Relaxed structures from a DFT study of N on O's site in HfZrO4 (P21)

They can include metastable forms and reference structures, such as a clean host or a free molecule. Learned potentials proposed many of the starting structures, and made any amorphous part.

A periodic cell (Hf16NO63Zr16, charge +3), relaxed in r2SCAN:
96
Lattice="-0.0046 0 10.5321 10.0993 0 5.2652 -0.0023 10.1551 5.266" pbc="T T T"
O 2.086 0.678 2.31
Zr 1.212 2.75 2.363
O 2.903 3.307 3.362
N 1.544 0.983 3.636
O 5.179 1.276 3.87
O 0.143 6.275 3.885
O 0.166 3.667 4.056
O 2.681 0.916 4.51
O 7.865 0.765 4.552
O 2.799 5.866 4.555
Hf 3.906 2.666 5.117
Hf 6.181 0.063 5.444
Hf 1.15 5.051 5.444
O 2.219 3.335 5.993
O 7.227 3.285 5.966
O 2.279 8.478 6.052
O 4.762 1.297 6.437
O 9.953 1.285 6.534
O 4.858 6.365 6.466
O 4.858 3.849 6.648
O 2.152 0.656 7.204
O 7.118 0.796 7.164
O 2.155 5.842 7.16
O 7.216 5.807 7.165
Zr 1.18 2.514 7.697
Zr 6.199 2.601 7.73
Zr 6.273 7.578 7.741
Zr 1.205 7.622 7.756
Zr 4.046 10.074 8.011
Zr 3.851 0.012 8.094
Zr 3.833 5.086 8.051
Zr 8.878 5.067 8.061
O 2.886 3.223 8.593
O 7.883 3.295 8.642
O 2.846 8.445 8.702
O 7.919 8.357 8.667
O 0.138 1.24 9.09
O 5.236 1.283 9.136
O 0.172 6.364 9.126
O 5.193 6.364 9.125
O 0.189 3.8 9.307
O 5.219 3.835 9.317
O 0.047 8.923 9.336
O 5.258 8.898 9.327
O 8.025 0.75 9.699
O 2.814 5.85 9.798
O 7.83 5.875 9.815
O 2.813 0.75 9.937
Hf 3.888 2.548 10.346
Hf 8.808 2.573 10.413
Hf 3.868 7.598 10.351
Hf 8.904 7.588 10.386
Hf 1.124 5.115 10.646
Hf 6.287 0.019 10.658
Hf 6.177 5.096 10.694
Hf 1.15 9.945 10.777
O 2.2 3.296 11.2
O 7.204 3.325 11.25
O 2.184 8.254 11.277
O 7.386 8.563 11.4
O 9.979 1.253 11.535
O 4.854 1.25 11.731
O 9.893 6.335 11.74
O 4.815 6.354 11.732
O 4.84 3.809 11.928
O 9.882 3.786 11.928
O 9.968 8.844 11.93
O 4.846 8.902 11.912
O 7.264 0.801 12.373
O 7.185 5.83 12.425
O 2.095 5.697 12.465
Zr 6.205 2.578 13.014
Zr 6.127 7.59 13.001
Zr 1.184 7.545 13.067
Zr 8.645 9.885 13.132
Zr 3.838 5.094 13.33
Zr 8.894 5.09 13.319
O 7.915 3.266 13.875
O 7.823 8.238 13.935
O 2.882 8.329 13.894
O 5.203 6.354 14.403
O 5.255 3.841 14.582
O 0.189 8.847 14.645
O 5.23 8.902 14.615
O 7.903 5.803 15.098
Hf 8.9 2.547 15.616
Hf 3.859 7.619 15.642
Hf 8.903 7.587 15.663
Hf 1.102 10.126 15.938
Hf 6.226 5.096 15.952
O 7.301 8.426 16.542
O 9.891 6.357 17.009
O 9.846 3.856 17.142
O 4.955 8.881 17.203
O 9.933 8.853 17.277
Zr 8.871 10.14 18.593

A periodic cell (Hf16NO63Zr16, atomic moments summing to 0.8 μB), relaxed in r2SCAN:
96
Lattice="-0.0046 0 10.5321 10.0993 0 5.2652 -0.0023 10.1551 5.266" pbc="T T T"
O 2.16 0.697 1.915
Zr 1.207 2.561 2.428
Zr 3.868 0.011 2.806
O 2.914 3.232 3.336
N 0.274 1.278 3.879
O 5.25 1.275 3.865
O 0.182 6.313 3.861
O 0.194 3.744 4.067
O 2.911 0.693 4.6
O 7.901 0.745 4.563
O 2.849 5.806 4.566
Hf 3.878 2.536 5.096
Hf 6.218 0.005 5.429
Hf 1.169 5.062 5.435
Hf 1.194 0.022 5.482
O 2.197 3.268 5.964
O 7.253 3.286 5.966
O 2.196 8.348 5.956
O 9.905 1.278 6.445
O 4.856 1.279 6.47
O 4.855 6.353 6.461
O 4.866 3.816 6.665
O 2.16 0.724 7.211
O 7.195 0.72 7.179
O 2.146 5.781 7.182
O 7.205 5.782 7.191
Zr 1.176 2.564 7.746
Zr 6.221 2.556 7.731
Zr 1.184 7.643 7.723
Zr 6.231 7.626 7.732
Zr 8.892 0.027 8.034
Zr 3.871 0.008 8.066
Zr 3.861 5.091 8.058
Zr 8.904 5.071 8.058
O 2.899 3.248 8.597
O 7.931 3.244 8.613
O 2.901 8.314 8.598
O 7.944 8.318 8.604
O 0.185 1.276 9.135
O 5.231 1.273 9.127
O 5.232 6.35 9.125
O 0.181 6.388 9.128
O 0.193 3.833 9.326
O 5.243 3.818 9.329
O 5.252 8.889 9.326
O 0.211 8.96 9.312
O 2.854 0.737 9.835
O 7.877 0.742 9.826
O 2.848 5.823 9.825
O 7.895 5.814 9.831
Hf 3.881 2.542 10.356
Hf 8.882 2.51 10.39
Hf 3.872 7.622 10.358
Hf 8.921 7.611 10.358
Hf 1.17 -0.001 10.693
Hf 6.207 0 10.707
Hf 1.171 5.096 10.698
Hf 6.213 5.087 10.699
O 2.211 3.298 11.194
O 7.234 3.282 11.235
O 2.198 8.334 11.24
O 7.251 8.36 11.228
O 4.849 1.278 11.736
O 4.848 6.356 11.728
O 9.903 6.355 11.728
O 9.886 1.28 11.772
O 4.87 3.815 11.935
O 9.913 3.819 11.938
O 4.87 8.892 11.934
O 9.912 8.896 11.925
O 7.203 0.711 12.452
O 2.147 5.773 12.457
O 7.203 5.791 12.451
Zr 6.227 2.553 13.008
Zr 1.176 7.614 12.999
Zr 6.233 7.629 13
Zr 8.911 0.011 13.336
Zr 3.862 5.082 13.329
Zr 8.915 5.106 13.327
O 7.942 3.258 13.871
O 2.889 8.319 13.871
O 7.945 8.331 13.871
O 5.228 6.35 14.389
O 5.247 3.816 14.6
O 0.191 8.88 14.592
O 5.24 8.889 14.598
O 7.898 5.834 15.097
Hf 8.922 2.553 15.622
Hf 3.87 7.613 15.623
Hf 8.929 7.644 15.623
Hf 6.222 5.085 15.962
O 7.247 8.358 16.497
O 9.893 6.361 16.993
O 9.909 3.819 17.185
O 4.86 8.889 17.2
O 9.917 8.894 17.196

A periodic cell (Hf16NO63Zr16, charge +2, atomic moments summing to 0.8 μB), relaxed in r2SCAN:
96
Lattice="-0.0046 0 10.5321 10.0993 0 5.2652 -0.0023 10.1551 5.266" pbc="T T T"
O 2.143 0.711 1.919
Zr 1.208 2.529 2.388
Zr 3.866 0.012 2.79
O 2.873 3.237 3.343
N 0.28 0.722 3.833
O 5.238 1.277 3.859
O 0.179 6.246 3.851
O 0.185 3.579 4.07
O 7.881 0.775 4.539
O 2.901 0.716 4.601
O 2.848 5.799 4.571
Hf 3.864 2.549 5.096
Hf 6.178 0.043 5.4
Hf 1.156 4.992 5.39
Hf 1.33 0.021 5.663
O 2.24 8.365 5.926
O 2.18 3.231 5.979
O 7.241 3.301 5.983
O 9.87 1.255 6.431
O 4.812 1.296 6.478
O 4.848 6.364 6.484
O 4.843 3.836 6.661
O 7.101 0.77 7.151
O 2.136 5.741 7.155
O 7.223 5.82 7.176
O 2.198 0.75 7.309
Zr 1.275 7.569 7.615
Zr 6.186 2.588 7.73
Zr 6.208 7.636 7.75
Zr 1.161 2.607 7.767
Zr 3.922 0.004 8.101
Zr 8.874 5.026 8.063
Zr 3.861 5.089 8.083
O 7.902 3.239 8.633
O 2.882 3.271 8.641
O 2.885 8.32 8.607
O 7.931 8.342 8.62
O 0.181 1.295 9.132
O 5.226 6.354 9.144
O 0.169 6.587 9.149
O 5.25 1.289 9.159
O 0.314 9.479 9.17
O 5.229 3.829 9.331
O 0.191 3.908 9.32
O 5.244 8.89 9.325
O 7.931 0.722 9.757
O 2.833 5.839 9.822
O 7.875 5.83 9.827
O 2.88 0.732 9.868
Hf 8.928 7.597 10.341
Hf 3.881 2.54 10.373
Hf 8.81 2.495 10.419
Hf 3.877 7.622 10.359
Hf 1.175 0.001 10.671
Hf 6.226 0.029 10.709
Hf 1.178 5.108 10.719
Hf 6.201 5.094 10.701
O 2.183 3.284 11.244
O 7.22 3.299 11.238
O 2.203 8.333 11.261
O 7.354 8.486 11.319
O 9.935 1.286 11.742
O 9.922 6.324 11.695
O 4.862 6.373 11.742
O 4.86 1.287 11.755
O 4.86 3.823 11.94
O 9.887 3.825 11.944
O 9.964 8.838 11.884
O 4.889 8.899 11.917
O 7.255 0.764 12.401
O 7.217 5.816 12.444
O 2.162 5.773 12.455
Zr 6.226 2.57 13.026
Zr 1.183 7.582 13.027
Zr 6.227 7.619 12.994
Zr 8.724 10.044 13.083
Zr 8.913 0.013 13.328
Zr 3.862 5.083 13.342
Zr 8.934 5.153 13.313
O 7.943 3.294 13.865
O 2.917 8.308 13.86
O 8.008 8.262 13.91
O 5.246 6.347 14.404
O 5.233 3.814 14.6
O 0.205 8.863 14.572
O 5.288 8.893 14.583
O 7.903 5.792 15.127
Hf 8.903 2.578 15.609
Hf 3.901 7.613 15.609
Hf 8.815 7.527 15.723
Hf 6.189 5.076 15.977
O 7.209 8.378 16.518
O 9.897 6.321 17.022
O 9.907 3.795 17.188
O 4.863 8.911 17.193
O 9.922 8.867 17.162

A periodic cell (Hf16NO63Zr16, charge +5), relaxed in r2SCAN:
96
Lattice="-0.0046 0 10.5321 10.0993 0 5.2652 -0.0023 10.1551 5.266" pbc="T T T"
O 2.115 0.637 2.17
Zr 1.161 2.785 2.3
O 2.855 3.259 3.349
N 1.481 0.871 3.433
O 5.114 1.254 3.886
O 0.145 6.236 3.896
O 0.141 3.62 4.023
O 2.511 0.756 4.399
O 7.837 0.801 4.565
O 2.818 5.836 4.555
Hf 3.853 2.616 5.102
Hf 6.154 0.061 5.447
Hf 1.157 4.989 5.398
O 2.157 3.233 5.967
O 7.204 3.309 5.993
O 2.284 8.418 6.001
O 4.714 1.263 6.437
O 9.926 1.288 6.549
O 4.869 6.334 6.507
O 4.813 3.819 6.631
O 2.137 5.732 7.147
O 7.08 0.81 7.16
O 2.175 0.693 7.256
Zr 1.145 2.574 7.748
Zr 6.171 2.59 7.735
Zr 1.299 7.522 7.657
Zr 6.256 7.606 7.765
Zr 4.051 10.035 7.995
Zr 3.853 5.068 8.081
Zr 8.861 5.06 8.083
O 2.878 3.227 8.6
O 2.897 8.346 8.644
O 7.834 3.334 8.651
O 7.889 8.384 8.723
O 0.559 10.036 9.018
O 0.14 1.267 9.142
O 5.232 1.278 9.147
O 5.221 6.346 9.14
O 0.124 6.591 9.199
O 5.203 3.828 9.315
O 0.189 3.895 9.273
O 5.256 8.888 9.339
O 8.019 0.767 9.696
O 2.822 5.86 9.79
O 7.81 5.888 9.764
O 2.824 0.72 9.939
Hf 3.873 2.531 10.351
Hf 8.782 2.557 10.426
Hf 3.882 7.59 10.367
Hf 8.909 7.588 10.404
Hf 1.151 5.154 10.641
Hf 6.294 0.045 10.667
Hf 6.172 5.091 10.695
Hf 1.147 9.965 11.102
O 2.169 3.302 11.169
O 7.185 3.316 11.251
O 2.193 8.252 11.303
O 7.439 8.608 11.473
O 4.839 1.243 11.739
O 9.901 1.256 11.684
O 9.927 6.306 11.713
O 4.847 6.358 11.758
O 4.832 3.802 11.925
O 9.866 3.795 11.905
O 4.896 8.881 11.935
O 10 8.818 11.965
O 7.223 0.793 12.404
O 7.237 5.872 12.378
O 2.123 5.665 12.467
Zr 6.195 2.56 13.021
Zr 6.218 7.596 13.027
Zr 1.209 7.483 13.115
Zr 8.636 9.947 13.081
Zr 3.859 5.073 13.327
Zr 8.923 5.121 13.272
Zr 8.833 0.005 13.373
Zr 3.903 10.135 13.393
O 7.929 3.252 13.845
O 2.915 8.307 13.891
O 8.015 8.264 14.04
O 5.237 6.336 14.415
O 5.214 3.804 14.582
O 0.182 8.833 14.648
O 5.289 8.889 14.606
O 7.835 5.668 15.014
Hf 8.872 2.588 15.596
Hf 3.894 7.596 15.625
Hf 8.638 7.279 15.858
Hf 1.099 10.116 15.932
Hf 6.141 5.039 15.954
O 7.266 8.496 16.592
O 9.817 3.868 17.104
O 9.96 6.321 17.063
O 4.937 8.858 17.185
O 9.902 8.806 17.292
O 7.396 6.024 17.485

A periodic cell (Hf16NO63Zr16, charge +4, atomic moments summing to 0.8 μB), relaxed in r2SCAN:
96
Lattice="-0.0046 0 10.5321 10.0993 0 5.2652 -0.0023 10.1551 5.266" pbc="T T T"
O 2.163 0.706 2.272
Zr 1.166 2.832 2.306
O 2.885 3.266 3.353
N 1.632 0.959 3.508
O 5.159 1.274 3.887
O 0.132 6.26 3.9
O 0.167 3.653 4.033
O 2.61 0.799 4.44
O 2.784 5.875 4.536
O 7.871 0.767 4.57
Hf 3.905 2.665 5.127
Hf 1.145 5.048 5.442
Hf 6.181 0.063 5.46
O 2.196 3.301 5.972
O 7.211 3.278 5.955
O 2.302 8.506 6.053
O 4.749 1.291 6.443
O 9.994 1.317 6.545
O 4.856 6.355 6.464
O 4.84 3.844 6.63
O 2.156 5.835 7.144
O 2.163 0.676 7.199
O 7.12 0.805 7.172
O 7.207 5.79 7.158
Zr 1.169 2.541 7.713
Zr 6.195 2.608 7.726
Zr 1.232 7.622 7.74
Zr 6.297 7.559 7.742
Zr 3.841 5.094 8.049
Zr 4.121 10.029 7.993
Zr 3.869 0.012 8.107
Zr 8.856 5.08 8.072
O 2.881 3.238 8.588
O 7.88 3.303 8.643
O 2.886 8.425 8.672
O 7.922 8.35 8.678
O 0.14 1.249 9.1
O 5.241 1.287 9.138
O 0.172 6.406 9.121
O 5.196 6.363 9.133
O 0.183 3.824 9.29
O 5.216 3.839 9.308
O 5.29 8.89 9.328
O 0.09 9.02 9.356
O 8.03 0.761 9.71
O 2.81 5.866 9.79
O 7.821 5.878 9.816
O 2.815 0.76 9.917
Hf 3.887 2.549 10.335
Hf 3.873 7.601 10.35
Hf 8.794 2.58 10.417
Hf 8.899 7.591 10.4
Hf 1.117 5.144 10.623
Hf 6.3 0.019 10.653
Hf 6.166 5.096 10.693
Hf 1.102 9.919 10.94
O 2.179 3.307 11.177
O 7.188 3.315 11.249
O 2.183 8.238 11.302
O 7.393 8.571 11.413
O 9.931 1.252 11.595
O 4.848 1.241 11.726
O 9.898 6.344 11.744
O 4.804 6.352 11.741
O 4.825 3.804 11.919
O 9.875 3.799 11.915
O 4.851 8.9 11.911
O 9.988 8.866 11.94
O 7.226 0.78 12.403
O 7.18 5.83 12.421
O 2.07 5.648 12.473
Zr 6.192 2.576 13.012
Zr 6.134 7.59 13.002
Zr 1.198 7.5 13.109
Zr 8.651 9.892 13.138
Zr 3.834 5.077 13.329
Zr 8.89 5.109 13.313
O 7.908 3.27 13.869
O 7.85 8.241 13.932
O 2.885 8.336 13.898
O 5.202 6.348 14.4
O 5.237 3.837 14.576
O 5.242 8.9 14.608
O 0.187 8.838 14.658
O 7.907 5.814 15.098
Hf 8.89 2.563 15.605
Hf 3.868 7.613 15.637
Hf 8.913 7.597 15.657
Hf 6.223 5.097 15.94
Hf 1.104 10.132 15.91
O 7.328 8.43 16.545
O 9.895 6.373 17.008
O 9.812 3.891 17.11
O 4.993 8.855 17.181
O 9.933 8.836 17.337
Zr 8.843 10.15 18.623

A periodic cell (Hf16NO63Zr16, charge -1), relaxed in r2SCAN:
96
Lattice="-0.0046 0 10.5321 10.0993 0 5.2652 -0.0023 10.1551 5.266" pbc="T T T"
O 2.159 0.693 1.933
Zr 1.139 2.594 2.504
Zr 3.864 0.012 2.794
O 2.93 3.224 3.328
O 0.18 1.233 3.862
O 5.242 1.274 3.857
O 0.183 6.414 3.872
N 0.196 3.819 4.023
O 2.854 0.738 4.574
O 7.902 0.742 4.568
O 2.852 5.815 4.564
Hf 3.882 2.546 5.087
Hf 1.17 0.004 5.428
Hf 6.219 0.009 5.43
Hf 1.142 5.061 5.391
O 7.232 3.26 5.949
O 2.224 3.278 5.978
O 2.2 8.361 5.958
O 4.841 1.269 6.461
O 9.892 1.285 6.476
O 4.847 6.351 6.458
O 4.864 3.817 6.668
O 2.151 0.696 7.196
O 7.194 0.702 7.188
O 2.154 5.792 7.202
O 7.196 5.774 7.186
Zr 1.186 2.555 7.727
Zr 6.219 2.55 7.733
Zr 1.185 7.618 7.725
Zr 6.247 7.606 7.731
Zr 3.864 0.013 8.066
Zr 8.904 0.001 8.065
Zr 3.854 5.089 8.056
Zr 8.975 5.066 8.099
O 2.892 3.244 8.616
O 7.887 3.254 8.614
O 2.89 8.322 8.607
O 7.942 8.347 8.604
O 0.181 1.293 9.136
O 5.225 1.277 9.131
O 0.179 6.352 9.125
O 5.219 6.354 9.12
O 0.203 3.823 9.316
O 5.228 3.818 9.341
O 0.192 8.876 9.338
O 5.245 8.888 9.338
O 2.845 0.747 9.838
O 7.893 0.722 9.82
O 2.846 5.824 9.836
O 7.884 5.861 9.826
Hf 8.959 2.566 10.332
Hf 3.863 2.552 10.376
Hf 3.877 7.621 10.359
Hf 8.929 7.641 10.358
Hf 1.172 0.023 10.721
Hf 6.225 0.005 10.699
Hf 1.168 5.088 10.696
Hf 6.231 5.081 10.69
O 2.192 3.301 11.239
O 7.26 3.303 11.232
O 2.198 8.359 11.224
O 7.246 8.368 11.231
O 4.854 1.277 11.728
O 9.912 1.282 11.726
O 4.854 6.353 11.723
O 9.886 6.354 11.724
O 4.869 3.816 11.932
O 9.924 3.815 11.949
O 4.861 8.891 11.937
O 9.918 8.893 11.933
O 7.209 0.715 12.448
O 2.154 5.794 12.456
O 7.199 5.787 12.457
Zr 6.238 2.558 12.988
Zr 1.18 7.643 12.997
Zr 6.225 7.624 12.995
Zr 8.921 0.028 13.331
Zr 3.859 5.081 13.334
Zr 8.919 5.092 13.318
O 7.946 3.247 13.871
O 2.895 8.324 13.872
O 7.941 8.304 13.87
O 5.23 6.354 14.392
O 5.254 3.817 14.595
O 0.193 8.925 14.6
O 5.243 8.892 14.6
O 7.905 5.81 15.1
Hf 8.927 2.556 15.624
Hf 3.871 7.615 15.629
Hf 8.924 7.614 15.631
Hf 6.23 5.081 15.978
O 7.247 8.355 16.49
O 9.913 6.365 16.998
O 9.878 3.825 17.141
O 4.869 8.886 17.206
O 9.91 8.9 17.201

A periodic cell (Hf16NO63Zr16, charge +1), relaxed in r2SCAN:
96
Lattice="-0.0046 0 10.5321 10.0993 0 5.2652 -0.0023 10.1551 5.266" pbc="T T T"
O 2.222 0.535 1.825
O 0.227 3.89 2.593
Zr 1.458 2.24 2.687
O 3.021 3.304 3.351
O 0.089 1.164 3.844
O 5.216 1.261 3.876
O 0.175 6.385 3.885
N 0.241 3.757 4.078
O 2.673 0.948 4.379
O 7.868 0.652 4.496
O 2.838 5.845 4.53
Hf 3.912 2.589 5.106
Hf 1.18 5.132 5.448
O 2.151 8.321 5.909
O 2.268 3.348 5.999
O 7.38 3.374 6.016
O 4.832 1.266 6.446
O 9.978 1.401 6.433
O 4.833 6.355 6.438
O 4.917 3.811 6.673
O 2.181 0.746 7.09
O 7.23 0.783 7.111
O 2.176 5.845 7.189
O 7.168 5.845 7.158
Zr 1.209 2.507 7.7
Zr 1.174 7.648 7.718
Zr 6.22 7.634 7.706
Zr 6.238 2.56 7.756
Zr 3.86 0.01 8.039
Zr 3.867 5.099 8.029
Zr 3.925 10.119 8.051
Zr 8.785 5.2 8.168
O 7.948 8.279 8.582
O 2.886 8.353 8.621
O 2.795 3.332 8.665
O 7.871 3.332 8.659
O 0.135 1.25 9.037
O 5.191 1.29 9.102
O 0.204 6.319 9.11
O 5.213 6.354 9.098
O 5.195 3.815 9.332
O 0.181 8.842 9.31
O 5.238 8.884 9.321
O 0.058 3.806 9.576
O 2.792 0.798 9.755
O 7.813 0.779 9.76
O 2.858 5.842 9.816
O 7.853 5.897 9.875
Hf 8.876 2.51 10.348
Hf 3.826 2.561 10.362
Hf 3.877 7.614 10.363
Hf 8.941 7.667 10.378
Hf 1.141 0.028 10.63
Hf 6.194 0.004 10.668
Hf 1.279 5.068 10.696
Hf 6.201 5.067 10.703
Hf 1.144 10.131 10.658
Hf 6.186 10.141 10.704
O 7.233 3.295 11.237
O 2.22 8.406 11.211
O 7.259 8.396 11.25
O 2.151 3.26 11.311
O 9.886 1.221 11.678
O 4.821 1.276 11.71
O 4.879 6.359 11.712
O 9.878 6.372 11.745
O 4.848 3.823 11.92
O 4.87 8.887 11.921
O 9.903 8.943 11.895
O 9.962 3.797 11.957
O 7.177 0.705 12.419
O 2.234 5.872 12.402
O 7.203 5.767 12.468
Zr 6.201 2.545 12.971
Zr 1.194 7.597 12.995
Zr 6.24 7.608 12.995
Zr 3.887 5.118 13.323
Zr 8.863 10.135 13.294
Zr 8.912 5.058 13.352
O 7.925 3.197 13.826
O 7.933 8.328 13.876
O 2.866 8.359 13.856
O 5.226 6.364 14.39
O 5.311 3.815 14.61
O 0.179 8.905 14.561
O 5.22 8.9 14.575
O 7.872 5.845 15.064
Hf 8.808 2.39 15.548
Hf 3.843 7.623 15.612
Hf 8.934 7.566 15.62
Hf 6.227 5.106 15.952
O 7.261 8.383 16.477
O 9.888 6.198 16.979
O 9.922 8.814 17.169
O 4.85 8.886 17.173
Zr 8.89 10.108 18.508

A periodic cell (Hf16NO63Zr16, charge +3), relaxed in r2SCAN:
96
Lattice="-0.0046 0 10.5321 10.0993 0 5.2652 -0.0023 10.1551 5.266" pbc="T T T"
O 2.135 0.614 1.887
Zr 1.156 2.345 2.404
O 2.722 3.445 3.435
O 0.032 1.312 3.87
O 5.245 1.282 3.861
O 0.15 6.19 3.875
N 1.583 3.515 4.298
O 7.878 0.761 4.506
O 2.807 0.858 4.476
O 2.863 5.885 4.552
Hf 4.058 2.461 5.133
Hf 1.196 0.004 5.428
Hf 1.191 5.275 5.521
O 2.14 3.246 5.625
O 7.298 3.351 6.038
O 2.155 8.289 5.964
O 9.915 1.242 6.397
O 4.932 1.269 6.471
O 4.83 6.352 6.473
O 4.858 3.784 6.663
O 2.222 0.818 7.115
O 7.254 0.776 7.146
O 2.157 5.798 7.209
O 7.159 5.819 7.174
Zr 6.191 7.636 7.743
Zr 1.108 2.521 7.762
Zr 6.287 2.558 7.774
Zr 1.143 7.657 7.788
Zr 8.797 5.103 8.005
Zr 3.849 0.005 8.052
Zr 3.872 5.097 8.084
Zr 3.861 10.144 8.076
O 2.853 3.252 8.516
O 2.868 8.353 8.638
O 7.884 8.365 8.62
O 8.081 3.258 8.744
O 0.171 1.23 9.081
O 5.212 1.282 9.115
O 0.173 6.341 9.148
O 5.204 6.371 9.143
O 5.241 3.822 9.323
O 0.191 8.911 9.335
O 5.216 8.908 9.332
O 0.153 3.786 9.366
O 7.773 0.645 9.747
O 2.833 0.737 9.816
O 2.837 5.805 9.842
O 7.835 5.863 9.799
Hf 3.85 2.538 10.331
Hf 3.847 7.625 10.374
Hf 8.882 7.598 10.36
Hf 8.639 2.247 10.541
Hf 1.17 5.045 10.736
Hf 6.182 5.13 10.703
Hf 6.258 10.121 10.704
O 2.192 3.232 11.231
O 7.155 3.36 11.248
O 2.205 8.416 11.261
O 7.266 8.388 11.256
O 9.945 1.229 11.746
O 4.826 1.288 11.753
O 9.96 3.824 11.824
O 4.844 6.395 11.751
O 9.844 6.4 11.78
O 4.877 8.907 11.935
O 9.913 8.892 11.925
O 4.774 3.839 11.959
O 7.351 0.931 12.264
O 2.171 5.835 12.429
O 7.181 5.795 12.454
Zr 6.19 2.612 12.979
Zr 1.163 7.594 12.993
Zr 6.239 7.645 13.015
Zr 8.891 5.098 13.335
Zr 3.89 5.218 13.31
Zr 8.897 10.127 13.286
O 7.913 3.269 13.877
O 7.953 8.303 13.873
O 2.853 8.357 13.879
O 5.247 6.378 14.412
O 5.198 3.822 14.581
O 0.16 8.813 14.578
O 5.22 8.895 14.589
O 7.875 5.83 15.099
Hf 8.881 2.519 15.618
Hf 3.85 7.633 15.631
Hf 8.908 7.623 15.637
Hf 1.165 10.082 15.91
Hf 6.191 5.108 15.953
Hf 6.122 10.127 15.967
O 7.234 8.402 16.533
O 9.869 6.326 17.003
O 4.835 8.895 17.204
O 9.914 8.869 17.195
O 9.978 3.789 17.362
Zr 8.885 10.127 18.57

A periodic cell (Hf16NO63Zr16, atomic moments summing to 0.7 μB), relaxed in r2SCAN:
96
Lattice="-0.0046 0 10.5321 10.0993 0 5.2652 -0.0023 10.1551 5.266" pbc="T T T"
O 2.154 0.678 1.916
Zr 1.198 2.561 2.422
Zr 3.864 0.018 2.8
O 2.952 3.201 3.303
O 0.203 1.307 3.881
O 5.24 1.276 3.866
O 0.174 6.3 3.862
N 0.3 3.796 4.057
O 2.86 0.731 4.575
O 7.901 0.738 4.565
O 2.864 5.817 4.565
Hf 3.875 2.543 5.086
Hf 1.173 0.015 5.441
Hf 6.224 0.007 5.436
Hf 1.191 5.11 5.463
O 2.191 3.276 5.952
O 7.25 3.288 5.967
O 2.193 8.343 5.959
O 4.854 1.278 6.464
O 9.907 1.282 6.463
O 4.86 6.361 6.462
O 4.861 3.818 6.66
O 2.15 0.708 7.193
O 7.209 0.715 7.186
O 2.167 5.806 7.223
O 7.195 5.794 7.186
Zr 1.177 2.553 7.739
Zr 6.219 2.55 7.725
Zr 1.181 7.643 7.739
Zr 6.221 7.643 7.736
Zr 8.87 5.072 8.031
Zr 3.86 0.01 8.061
Zr 8.922 0.028 8.065
Zr 3.869 5.093 8.065
O 2.896 3.247 8.596
O 7.927 3.256 8.609
O 2.893 8.331 8.612
O 7.94 8.323 8.604
O 0.179 1.269 9.129
O 5.229 1.274 9.124
O 0.179 6.364 9.132
O 5.23 6.358 9.127
O 0.193 3.819 9.329
O 5.245 3.817 9.327
O 0.19 8.913 9.333
O 5.246 8.896 9.331
O 2.845 0.742 9.831
O 7.897 0.745 9.826
O 2.852 5.823 9.84
O 7.889 5.819 9.826
Hf 3.878 2.545 10.354
Hf 8.903 2.55 10.378
Hf 3.871 7.625 10.363
Hf 8.915 7.611 10.362
Hf 6.219 0.008 10.7
Hf 1.165 5.095 10.691
Hf 6.213 5.088 10.703
O 2.2 3.295 11.21
O 7.24 3.292 11.237
O 2.191 8.354 11.237
O 7.246 8.358 11.228
O 4.852 1.282 11.728
O 9.896 1.281 11.737
O 4.848 6.359 11.732
O 9.895 6.366 11.743
O 4.866 3.818 11.926
O 4.865 8.893 11.935
O 9.911 8.899 11.934
O 9.916 3.818 11.955
O 7.202 0.713 12.453
O 2.147 5.78 12.456
O 7.201 5.792 12.454
Zr 6.224 2.555 13.001
Zr 1.174 7.616 12.999
Zr 6.23 7.632 13.002
Zr 8.91 0.008 13.328
Zr 3.86 5.081 13.324
Zr 8.913 5.096 13.329
O 7.937 3.251 13.874
O 2.886 8.322 13.871
O 7.941 8.337 13.871
O 5.229 6.353 14.389
O 5.252 3.82 14.595
O 0.188 8.869 14.597
O 5.24 8.895 14.598
O 7.894 5.829 15.099
Hf 8.919 2.545 15.62
Hf 3.871 7.62 15.623
Hf 8.921 7.633 15.627
Hf 6.213 5.086 15.955
Hf 1.166 10.148 15.965
O 7.243 8.365 16.498
O 9.894 6.361 16.993
O 9.898 3.821 17.173
O 4.857 8.898 17.2
O 9.914 8.893 17.201
